Relaxed crystal structures

InBr (Cmcm), relaxed in r2SCAN+rVV10:
{"group": "Cmcm", "cell": {"a": 6.545, "b": 6.609, "c": 6.392}, "sites": [["In", "4c", 0, 0.2156, 0.25], ["Br", "4c", 0, 0.6852, 0.25]]}
